Relaxed structures from a DFT study of interstitial H near the interface of amorphous HfO2 on amorphous In3GaZn2O8

They can include metastable forms and reference structures, such as a clean host or a free molecule. Learned potentials proposed many of the starting structures, and made any amorphous part.

A periodic cell (Ga10HHf40In30O160Zn20, net moment 1 μB), relaxed in r2SCAN:
261
Lattice="11 0 0 0 11 0 0 0 26.6804" pbc="T T T"
In 1.747 9.238 0.248
O 4.346 5.71 0.312
O 5.072 10.993 0.499
Ga 0.854 4.066 0.74
O 3.492 8.237 0.719
In 9.643 1.817 0.931
O 10.531 5.38 0.908
Zn 5.063 1.872 1.048
O 0.437 7.756 1.113
O 7.003 5.282 1.401
Zn 6.921 7.374 1.401
O 7.438 9.625 1.451
O 8.874 7.327 1.557
In 9.644 9.383 1.771
O 0.579 2.59 1.889
In 4.883 9.486 1.948
O 0.736 10.187 1.89
In 1.889 0.938 1.996
O 1.944 5.016 2.015
In 3.676 6.476 2.099
Zn 7.235 0.399 2.208
In 8.894 5.253 2.297
O 3.576 2.158 2.39
Ga 0.744 6.441 2.415
O 9.249 0.395 2.466
O 6.415 2.253 2.481
Zn 5.947 4.113 2.474
O 9.146 3.191 2.767
O 5.407 7.585 2.752
O 3.164 10.4 2.94
Zn 3.032 3.771 3.321
O 2.144 7.299 3.314
O 4.604 5.001 3.492
O 5.836 10.685 3.524
O 10.509 5.908 3.687
In 1.594 9.223 3.723
Zn 4.316 0.87 3.774
Zn 7.749 2.356 3.917
O 10.315 9.075 3.856
In 10.986 3.373 3.963
O 7.861 5.613 4.148
O 0.732 1.274 4.215
In 10.002 0.102 4.51
In 5.8 6.554 4.657
In 9.255 7.411 4.662
O 8.059 0.667 4.946
O 1.859 3.839 4.853
O 7.297 8.065 4.933
In 6.679 9.938 5.322
O 3.589 1.393 5.432
O 7.054 3.076 5.621
O 9.799 3.643 5.684
Ga 8.114 4.624 5.715
O 3.933 6.87 5.781
O 1.939 9.181 5.791
In 1.613 1.337 6.168
In 2.612 5.252 6.204
O 6.473 5.491 6.378
O 4.797 9.712 6.371
O 10.764 0.144 6.518
O 9.889 8.233 6.513
Ga 3.446 8.439 6.606
H 10.105 5.858 6.708
Ga 4.307 0.443 6.846
In 7.659 1.437 6.925
Zn 5.532 3.594 6.855
O 9.161 5.752 6.987
Zn 0.429 9.29 6.97
O 7.492 10.369 7.225
O 5.604 1.591 7.433
O 0.911 5.568 7.36
O 3.855 4.249 7.486
In 10.601 3.879 7.722
O 2.76 0.368 7.808
O 0.913 2.288 7.94
Ga 9.08 7.453 7.92
O 9.066 2.335 8.111
Zn 6.334 6.117 8.141
O 2.956 8.096 8.412
In 10.338 0.571 8.568
O 7.465 7.631 8.716
O 6.39 4.102 8.771
Zn 1.356 6.705 8.926
O 0.575 9.778 8.896
In 7.011 9.777 9.135
O 10.349 7.101 9.215
Zn 5.42 1.335 9.432
Zn 2.119 2.059 9.415
In 2.687 9.989 9.44
In 4.352 4.46 9.548
O 4.919 10.42 9.609
O 9.966 4.316 9.726
O 9.098 10.032 9.709
O 7.285 1.144 9.757
In 7.989 3.324 9.805
O 5.301 6.422 9.765
O 4.004 2.468 9.908
O 2.635 5.627 10.114
Ga 10.551 8.807 10.28
O 10.445 1.265 10.508
In 3.668 7.372 10.629
O 2.312 0.546 10.743
Ga 9.747 5.958 10.745
O 1.266 7.846 10.751
In 6.943 7.088 11.087
O 6.582 9.116 11.149
O 1.624 3.037 11.165
O 7.96 5.29 11.166
In 8.596 0.57 11.287
O 9.13 7.693 11.306
O 3.451 9.176 11.557
Ga 5.085 10.143 11.599
In 10.599 3.081 11.662
O 8.493 2.715 11.794
Zn 0.776 0.407 11.861
In 3.557 1.98 11.968
In 2.011 4.885 12.038
O 4.016 4.12 12.07
O 10.829 5.268 12.125
O 10.828 9.702 12.05
O 5.407 0.914 12.236
O 5.197 6.84 12.458
In 1.358 8.35 12.794
Zn 8.063 4.281 12.915
O 8.057 10.672 13.038
In 9.113 8.789 13.102
O 10.771 1.49 13.151
Ga 4.946 5.175 13.218
O 2.231 6.483 13.425
O 2.57 1.002 13.553
O 5.161 9.864 13.644
O 6.375 4.176 13.744
O 1.168 3.898 13.893
O 7.645 7.624 13.949
O 10.663 7.572 13.907
Zn 5.79 8.037 13.95
Hf 6.338 0.427 14.209
O 9.253 4.637 14.383
Hf 0.059 5.654 14.371
Zn 3.353 10.389 14.353
Zn 9.761 0.706 14.705
Hf 1.151 2.047 14.687
O 2.242 8.782 14.69
O 4.307 5.326 14.974
O 5.199 1.959 15.05
O 8.048 0.439 15.392
Hf 3.095 6.974 15.379
O 0.462 10.941 15.37
Zn 8.287 6.734 15.502
O 10.404 2.421 15.674
Hf 5.819 3.926 15.724
O 4.867 7.986 15.658
O 1.503 5.837 15.929
O 5.802 10.772 16.139
O 2.449 2.422 16.2
O 10.013 5.997 16.237
O 7.489 2.831 16.335
O 6.96 5.471 16.342
O 3.083 10.767 16.293
Hf 9.258 3.91 16.394
Hf 1.347 9.75 16.664
Hf 4.328 1.25 16.818
O 7.639 7.972 16.992
Hf 5.798 8.948 17.173
Hf 7.784 0.955 17.314
O 4.674 3.427 17.307
O 2.487 7.843 17.294
O 10.792 8.315 17.369
O 0.105 4.118 17.593
O 9.475 10.707 17.643
Hf 0.623 6.443 17.684
Hf 1.988 3.339 17.896
O 8.615 4.664 18.189
O 5.931 1.294 18.284
O 9.209 2.086 18.269
Hf 7.072 6.036 18.315
Hf 9.024 8.831 18.309
O 5.301 7.399 18.4
O 4.483 9.907 18.51
O 7.213 10.048 18.492
O 1.278 10.681 18.466
O 3.349 1.912 18.652
O 2.174 5.181 18.732
O 0.875 2.143 19.108
Hf 10.468 0.571 19.229
O 5.974 4.837 19.321
Hf 3.59 8.154 19.345
Hf 5.233 3.02 19.414
Hf 10.028 3.683 19.424
O 10.663 5.875 19.503
O 8.337 7.205 19.46
O 1.467 7.716 19.724
O 9.998 9.496 19.981
Hf 5.895 10.707 20.018
Hf 2.494 0.679 20.061
O 6.816 2.445 20.481
Hf 1.517 5.778 20.643
O 3.617 6.596 20.646
O 4.509 1.041 20.701
O 9.813 1.947 20.71
O 8.693 4.514 20.712
O 2.713 9.708 20.709
O 5.087 9.046 20.896
O 0.634 0.187 20.994
O 0.472 3.996 21.03
O 4.28 3.696 21.113
Hf 9.285 6.356 21.124
Hf 0.697 9.078 21.175
O 7.331 10.665 21.367
O 2.296 1.929 21.692
O 0.094 6.981 21.876
Hf 7.49 3.472 21.979
Hf 0.315 2.145 22.072
O 8.022 7.618 22.074
Hf 4.403 5.496 22.191
O 6.415 5.195 22.372
O 2.263 5.633 22.526
Hf 4.148 2.147 22.625
Hf 3.907 9.129 22.57
Hf 8.207 9.532 22.648
O 1.962 8.562 22.802
O 10.222 9.401 22.778
O 4.192 0.027 23.096
O 8.867 5.368 23.067
O 6.189 2.349 23.235
O 8.897 2.608 23.267
O 4.803 7.363 23.259
O 4.039 4.052 23.595
O 0.611 0.667 23.712
O 0.443 3.246 23.802
Hf 7.271 6.58 23.792
Hf 1.357 6.865 23.816
O 8.62 10.917 24.243
O 7.284 8.642 24.25
O 3.219 1.838 24.536
Hf 9.732 4.199 24.529
Hf 7.52 1.701 24.671
Hf 10.516 10.24 24.675
O 3.75 9.19 24.847
O 6.139 0.174 24.905
O 10.944 5.897 24.894
O 5.766 5.782 24.983
O 2.809 6.294 25.038
Hf 4.131 0.114 25.243
O 0.596 8.494 25.227
Hf 1.182 1.884 25.259
O 8.057 3.5 25.485
O 8.421 6.258 25.479
Hf 3.871 4.292 25.568
Hf 4.492 7.367 25.577
Hf 7.291 9.874 26.055
O 10.848 0.555 26.186
O 10.611 3.118 26.182
O 9.303 9.137 26.197
O 5.311 3.109 26.291
O 2.182 3.502 26.271
Zn 6.758 4.666 26.287
Hf 10.05 7.106 26.341
O 2.393 0.305 26.487
O 6.053 8.271 26.537
O 7.929 0.949 26.636

A periodic cell (Ga10HHf40In30O160Zn20, charge +1), relaxed in r2SCAN:
261
Lattice="11 0 0 0 11 0 0 0 26.6804" pbc="T T T"
O 4.369 5.769 0.332
In 1.676 9.285 0.302
O 5.05 0.008 0.495
Ga 0.763 4.127 0.736
O 3.408 8.26 0.69
O 10.381 5.488 0.9
In 9.604 1.847 0.955
Zn 5.061 1.852 1.087
Zn 6.656 7.112 1.203
O 0.134 7.872 1.199
O 7.037 5.209 1.368
O 7.425 9.746 1.443
In 9.605 9.445 1.792
O 0.56 2.653 1.918
O 1.853 5.125 1.934
In 4.875 9.497 1.933
O 0.692 10.264 1.906
In 1.871 0.995 1.994
In 3.585 6.524 2.09
O 8.468 7.485 2.231
Zn 7.214 0.434 2.346
O 3.563 2.18 2.418
Zn 5.867 4.095 2.418
In 8.839 5.225 2.42
Ga 0.651 6.512 2.414
O 9.23 0.438 2.5
O 6.415 2.273 2.52
O 5.348 7.579 2.713
O 9.122 3.179 2.787
H 7.834 7.875 2.881
O 3.127 10.419 2.902
O 2.048 7.411 3.23
Zn 3.001 3.813 3.284
O 4.569 5.03 3.42
O 5.766 10.689 3.542
O 10.481 5.904 3.683
In 1.522 9.315 3.732
Zn 4.229 0.845 3.833
O 10.273 9.115 3.913
Zn 7.717 2.454 4.012
In 10.982 3.367 4.011
O 0.693 1.266 4.264
O 7.848 5.584 4.281
In 9.924 0.139 4.544
In 5.746 6.566 4.651
In 9.273 7.366 4.716
O 7.292 8.119 4.708
O 1.843 3.981 4.767
O 7.977 0.693 4.956
In 6.629 9.929 5.327
O 3.484 1.329 5.487
O 3.802 6.913 5.63
O 7.019 3.092 5.725
O 9.767 3.644 5.652
O 1.84 9.309 5.777
Ga 8.051 4.644 5.902
In 1.532 1.14 6.248
In 2.595 5.263 6.234
O 4.737 9.691 6.324
O 6.288 5.546 6.381
O 10.648 0.04 6.532
Ga 3.343 8.457 6.527
O 9.87 7.951 6.59
Ga 4.245 0.394 6.904
Zn 5.471 3.576 6.907
In 7.606 1.409 6.999
Zn 0.312 9.171 6.999
O 7.45 10.325 7.205
O 5.544 1.554 7.428
O 3.806 4.243 7.522
O 8.811 5.311 7.467
O 0.987 5.538 7.463
In 10.566 3.971 7.679
O 2.721 0.284 7.899
O 0.849 2.256 7.925
Ga 9.128 7.045 7.975
O 9.069 2.322 8.093
Zn 6.319 6.073 8.196
O 2.831 8.079 8.259
In 10.307 0.575 8.577
O 6.317 4.08 8.808
O 7.517 7.55 8.765
O 0.49 9.758 8.87
Zn 1.459 6.714 8.977
In 7.015 9.668 9.108
O 10.412 7.016 9.299
Zn 5.398 1.294 9.44
Zn 2.12 1.934 9.365
In 2.63 9.785 9.528
In 4.298 4.456 9.587
O 4.957 10.36 9.598
O 7.275 1.182 9.688
O 9.046 10.021 9.734
In 8.003 3.359 9.76
O 10.038 4.238 9.806
O 5.255 6.426 9.846
O 3.975 2.434 9.89
O 2.629 5.644 10.241
Ga 10.506 8.794 10.268
O 10.423 1.195 10.529
O 2.305 0.448 10.74
O 1.341 8.021 10.712
Ga 9.794 5.903 10.794
In 7 7.06 11.023
In 3.738 7.195 11.12
O 1.646 2.957 11.199
O 7.997 5.254 11.172
O 6.643 9.092 11.183
In 8.516 0.556 11.251
O 9.161 7.657 11.342
In 10.595 3.028 11.593
O 3.535 9.156 11.618
Ga 5.143 10.121 11.576
O 8.479 2.683 11.768
Zn 0.761 0.382 11.855
In 3.554 1.914 11.936
O 4.054 4.078 12.082
In 2.021 4.787 12.117
O 10.802 9.69 12.084
O 5.432 0.888 12.226
O 10.86 5.234 12.191
O 5.384 6.769 12.55
In 1.343 8.351 12.796
Zn 8.053 4.208 12.908
In 9.128 8.795 13.111
O 8.069 10.699 13.05
O 10.814 1.511 13.159
O 2.582 6.593 13.197
Ga 4.982 5.103 13.26
O 2.605 0.99 13.574
O 5.209 9.856 13.684
O 6.397 4.099 13.797
O 10.71 7.505 13.886
O 1.23 3.934 13.97
Zn 5.868 8.047 13.994
O 7.719 7.692 14.07
Hf 6.362 0.425 14.216
Zn 3.381 10.364 14.336
O 9.192 4.6 14.423
Hf 10.972 5.591 14.388
Zn 9.775 0.726 14.678
Hf 1.181 2.035 14.69
O 2.236 8.77 14.692
O 4.314 5.295 14.999
O 5.199 1.935 15.091
Hf 3.143 6.986 15.349
O 8.078 0.447 15.401
O 0.479 10.95 15.384
Zn 8.284 6.708 15.567
O 10.432 2.436 15.67
O 4.896 7.979 15.682
Hf 5.817 3.902 15.767
O 1.489 5.92 15.846
O 2.466 2.38 16.226
O 5.858 10.768 16.182
O 9.997 5.957 16.272
O 3.118 10.722 16.293
O 7.479 2.811 16.384
Hf 9.251 3.866 16.441
O 6.947 5.455 16.392
Hf 1.364 9.742 16.658
Hf 4.341 1.21 16.839
O 7.644 7.95 17.048
Hf 5.819 8.945 17.203
Hf 7.791 0.926 17.321
O 2.522 7.83 17.308
O 4.658 3.424 17.35
O 10.808 8.297 17.372
O 0.139 4.119 17.604
Hf 0.642 6.426 17.659
O 9.488 10.688 17.656
Hf 2.023 3.321 17.906
O 9.252 2.087 18.24
O 8.618 4.647 18.239
O 5.942 1.283 18.31
Hf 9.045 8.814 18.327
Hf 7.07 6.027 18.354
O 5.309 7.393 18.43
O 4.498 9.908 18.537
O 7.234 10.037 18.526
O 1.3 10.667 18.475
O 3.366 1.889 18.672
O 2.194 5.187 18.721
O 0.903 2.136 19.12
Hf 10.494 0.567 19.217
Hf 3.584 8.15 19.325
Hf 5.235 3.004 19.424
Hf 10.051 3.68 19.435
O 5.982 4.828 19.378
O 10.682 5.874 19.513
O 8.35 7.194 19.49
O 1.473 7.72 19.735
O 10.012 9.485 20.001
Hf 5.923 10.723 20.04
Hf 2.514 0.669 20.075
O 6.838 2.439 20.476
Hf 1.532 5.774 20.623
O 3.623 6.605 20.65
O 4.527 1.055 20.724
O 9.833 1.936 20.693
O 2.734 9.699 20.723
O 8.747 4.511 20.776
O 5.131 9.074 20.94
O 0.649 0.182 21.004
O 0.499 3.986 21.041
O 4.288 3.694 21.135
Hf 9.299 6.367 21.139
Hf 0.708 9.078 21.176
O 7.365 10.707 21.389
O 2.305 1.925 21.706
O 0.113 6.981 21.89
Hf 7.466 3.485 21.964
Hf 0.323 2.131 22.061
O 8.022 7.63 22.085
Hf 4.416 5.498 22.18
O 6.424 5.223 22.381
O 2.278 5.622 22.522
Hf 4.141 2.166 22.643
Hf 3.921 9.158 22.566
Hf 8.207 9.539 22.652
O 1.97 8.575 22.815
O 10.227 9.394 22.808
O 4.177 0.059 23.112
O 8.865 5.425 23.135
O 6.189 2.364 23.233
O 8.919 2.612 23.222
O 4.775 7.367 23.28
O 4.056 4.078 23.628
O 0.617 0.665 23.736
O 0.455 3.23 23.809
Hf 7.258 6.622 23.806
Hf 1.384 6.87 23.764
O 8.627 10.922 24.249
O 7.243 8.681 24.254
Hf 9.746 4.162 24.473
Hf 7.537 1.697 24.634
O 3.209 1.872 24.57
Hf 10.512 10.259 24.683
O 10.95 5.899 24.84
O 3.749 9.219 24.838
O 6.128 0.213 24.911
O 5.777 5.824 25.011
O 2.792 6.291 25.061
Hf 4.117 0.136 25.25
Hf 1.181 1.897 25.284
O 0.597 8.492 25.253
O 8.044 3.528 25.409
Hf 4.456 7.399 25.545
Hf 3.821 4.33 25.591
O 8.379 6.421 25.562
Hf 7.278 9.926 26.081
O 10.823 0.585 26.204
O 10.575 3.166 26.204
Zn 6.715 4.593 26.242
Hf 10.105 7.115 26.205
O 9.275 9.129 26.234
O 2.129 3.544 26.291
O 5.249 3.166 26.385
O 2.367 0.33 26.497
O 7.934 1.009 26.595
O 5.994 8.329 26.572

A periodic cell (Ga10HHf40In30O160Zn20, charge -1), relaxed in r2SCAN:
261
Lattice="11 0 0 0 11 0 0 0 26.6804" pbc="T T T"
O 4.375 5.782 0.296
In 1.73 9.283 0.268
O 5.058 0.086 0.443
Ga 0.829 4.094 0.723
O 3.504 8.284 0.711
In 9.616 1.847 0.931
O 10.491 5.388 0.872
Zn 5.017 1.924 1.072
Zn 6.979 7.339 1.134
O 0.458 7.754 1.092
O 7.019 5.307 1.364
O 7.426 9.697 1.396
O 8.876 7.35 1.536
In 9.613 9.402 1.778
O 0.545 2.635 1.883
In 4.828 9.604 1.862
O 0.699 10.195 1.904
O 1.945 5.058 1.969
In 1.81 0.972 2.113
In 3.649 6.522 2.056
Zn 7.23 0.411 2.298
In 8.88 5.266 2.325
O 3.539 2.183 2.412
Zn 5.952 4.125 2.414
Ga 0.745 6.467 2.416
O 9.235 0.418 2.457
O 6.385 2.265 2.507
O 5.561 7.727 2.625
O 9.103 3.202 2.751
O 3.124 10.418 2.945
Zn 3.015 3.827 3.302
O 2.162 7.342 3.283
H 6.242 8.036 3.324
O 4.611 5.085 3.403
O 5.782 10.681 3.509
O 10.507 5.894 3.65
Zn 4.286 0.895 3.801
In 1.556 9.237 3.776
O 10.247 9.056 3.874
Zn 7.729 2.41 3.965
In 10.963 3.42 3.973
O 0.705 1.285 4.211
O 7.866 5.583 4.266
In 9.959 0.108 4.509
In 9.173 7.372 4.648
O 7.091 8.062 4.631
O 1.86 3.877 4.826
In 5.704 6.373 4.808
O 7.999 0.647 4.929
In 6.612 9.923 5.336
O 3.527 1.359 5.458
O 7.056 3.047 5.69
O 9.808 3.651 5.676
O 3.845 6.829 5.778
O 1.855 9.107 5.847
Ga 8.114 4.591 5.882
In 1.548 1.318 6.198
In 2.588 5.181 6.287
O 4.727 9.675 6.361
O 10.717 0.079 6.512
O 6.343 5.395 6.464
O 9.782 7.989 6.536
Ga 3.388 8.394 6.637
Ga 4.246 0.401 6.868
Zn 5.498 3.505 6.93
In 7.653 1.376 6.954
Zn 0.266 9.179 6.954
O 7.478 10.292 7.205
O 5.584 1.507 7.434
O 8.8 5.315 7.485
O 0.978 5.561 7.482
O 3.811 4.144 7.557
In 10.553 3.991 7.713
O 2.711 0.356 7.851
O 0.86 2.312 7.943
Ga 9.121 7.072 7.948
O 9.071 2.299 8.111
Zn 6.489 5.964 8.256
O 2.998 8.06 8.46
In 10.351 0.572 8.571
O 7.534 7.56 8.787
O 6.346 3.986 8.854
O 0.526 9.723 8.859
Zn 1.401 6.692 9.005
In 7.042 9.684 9.126
O 10.384 7.016 9.289
Zn 5.421 1.277 9.438
Zn 2.119 2.026 9.387
In 2.634 9.93 9.459
In 4.343 4.415 9.607
O 4.914 10.354 9.623
O 7.286 1.097 9.736
O 9.091 10.009 9.747
In 8.033 3.292 9.794
O 10.037 4.231 9.834
O 5.343 6.353 9.814
O 3.998 2.406 9.919
O 2.673 5.635 10.206
Ga 10.525 8.775 10.277
O 10.45 1.216 10.526
O 2.295 0.497 10.75
In 3.753 7.368 10.651
O 1.299 7.911 10.739
Ga 9.787 5.906 10.801
In 6.999 7.065 11.086
O 1.661 3 11.196
O 7.997 5.254 11.191
O 6.606 9.091 11.172
In 8.575 0.53 11.275
O 9.163 7.659 11.356
In 10.62 3.045 11.636
O 3.48 9.14 11.633
Ga 5.106 10.117 11.595
O 8.499 2.665 11.806
Zn 0.763 0.374 11.865
In 3.558 1.932 11.961
O 4.057 4.077 12.091
In 2.05 4.844 12.089
O 10.833 9.678 12.08
O 5.425 0.887 12.245
O 10.877 5.253 12.187
O 5.253 6.82 12.486
In 1.394 8.342 12.792
Zn 8.103 4.229 12.924
In 9.149 8.781 13.13
O 8.078 10.666 13.06
O 10.81 1.493 13.166
Ga 4.991 5.15 13.216
O 2.265 6.478 13.447
O 2.606 0.981 13.579
O 5.201 9.851 13.673
O 6.418 4.161 13.765
O 1.228 3.893 13.946
O 10.707 7.563 13.938
O 7.683 7.636 13.994
Zn 5.826 8.023 13.959
Hf 6.364 0.42 14.202
O 9.275 4.632 14.406
Hf 0.091 5.646 14.386
Zn 3.39 10.363 14.352
Zn 9.78 0.71 14.692
Hf 1.185 2.033 14.691
O 2.261 8.773 14.713
O 4.337 5.313 14.973
O 5.227 1.957 15.065
O 8.074 0.453 15.398
Hf 3.127 6.96 15.379
O 0.476 10.931 15.377
Zn 8.323 6.716 15.516
O 10.438 2.413 15.686
Hf 5.843 3.925 15.731
O 4.893 7.977 15.669
O 1.541 5.831 15.954
O 2.481 2.407 16.211
O 5.837 10.775 16.153
O 10.043 5.991 16.257
O 3.112 10.759 16.296
O 7.513 2.837 16.351
Hf 9.29 3.898 16.402
O 6.971 5.478 16.354
Hf 1.375 9.745 16.653
Hf 4.35 1.245 16.817
O 7.662 7.973 17.001
Hf 5.824 8.95 17.172
Hf 7.804 0.957 17.313
O 4.687 3.438 17.317
O 2.522 7.841 17.315
O 10.818 8.319 17.372
O 0.134 4.118 17.603
O 9.496 10.71 17.641
Hf 0.648 6.448 17.692
Hf 2.02 3.345 17.892
O 8.637 4.664 18.196
O 5.952 1.302 18.288
O 9.241 2.09 18.26
Hf 7.096 6.04 18.317
Hf 9.046 8.835 18.305
O 5.325 7.408 18.41
O 4.506 9.913 18.51
O 7.237 10.052 18.496
O 1.303 10.68 18.466
O 3.374 1.917 18.653
O 2.202 5.184 18.743
O 0.908 2.145 19.105
Hf 10.496 0.576 19.217
O 5.991 4.849 19.327
Hf 3.601 8.16 19.321
Hf 5.248 3.03 19.409
Hf 10.054 3.685 19.424
O 10.688 5.877 19.506
O 8.368 7.208 19.454
O 1.478 7.719 19.722
O 10.009 9.504 19.986
Hf 5.918 10.724 20.013
Hf 2.516 0.688 20.055
O 6.842 2.473 20.468
Hf 1.538 5.782 20.643
O 3.633 6.617 20.643
O 4.535 1.066 20.695
O 9.842 1.946 20.696
O 8.725 4.524 20.715
O 2.739 9.713 20.697
O 5.124 9.072 20.905
O 0.659 0.191 20.99
O 0.493 4.001 21.032
O 4.292 3.719 21.108
Hf 9.309 6.366 21.121
Hf 0.718 9.088 21.165
O 7.366 10.708 21.348
O 2.312 1.943 21.681
O 0.114 6.988 21.877
Hf 7.494 3.507 21.965
O 8.043 7.637 22.046
Hf 0.331 2.147 22.069
Hf 4.42 5.519 22.183
O 6.43 5.233 22.352
O 2.281 5.653 22.528
Hf 4.157 2.176 22.616
Hf 3.919 9.157 22.552
Hf 8.244 9.552 22.608
O 1.976 8.578 22.788
O 10.256 9.41 22.768
O 4.185 0.06 23.071
O 8.877 5.399 23.068
O 6.198 2.381 23.21
O 8.928 2.625 23.221
O 4.804 7.387 23.252
O 4.058 4.081 23.596
O 0.628 0.684 23.71
O 0.467 3.257 23.79
Hf 7.287 6.623 23.779
Hf 1.357 6.891 23.803
O 7.31 8.685 24.203
O 8.648 10.935 24.207
O 3.233 1.877 24.531
Hf 9.763 4.2 24.498
Hf 7.551 1.715 24.619
Hf 10.535 10.25 24.672
O 3.755 9.219 24.815
O 6.148 0.208 24.857
O 10.941 5.913 24.871
O 5.777 5.82 24.963
O 2.807 6.313 25.037
Hf 4.128 0.146 25.214
O 0.612 8.504 25.218
Hf 1.192 1.884 25.274
O 8.051 3.537 25.411
O 8.4 6.341 25.482
Hf 4.494 7.404 25.528
Hf 3.85 4.339 25.561
Hf 7.324 9.939 26.014
O 10.845 0.563 26.182
O 10.602 3.12 26.156
Zn 6.754 4.662 26.249
O 9.315 9.159 26.175
O 5.283 3.187 26.336
O 2.167 3.536 26.257
Hf 10.066 7.122 26.33
O 2.383 0.31 26.441
O 6.048 8.345 26.45
O 7.949 0.997 26.562
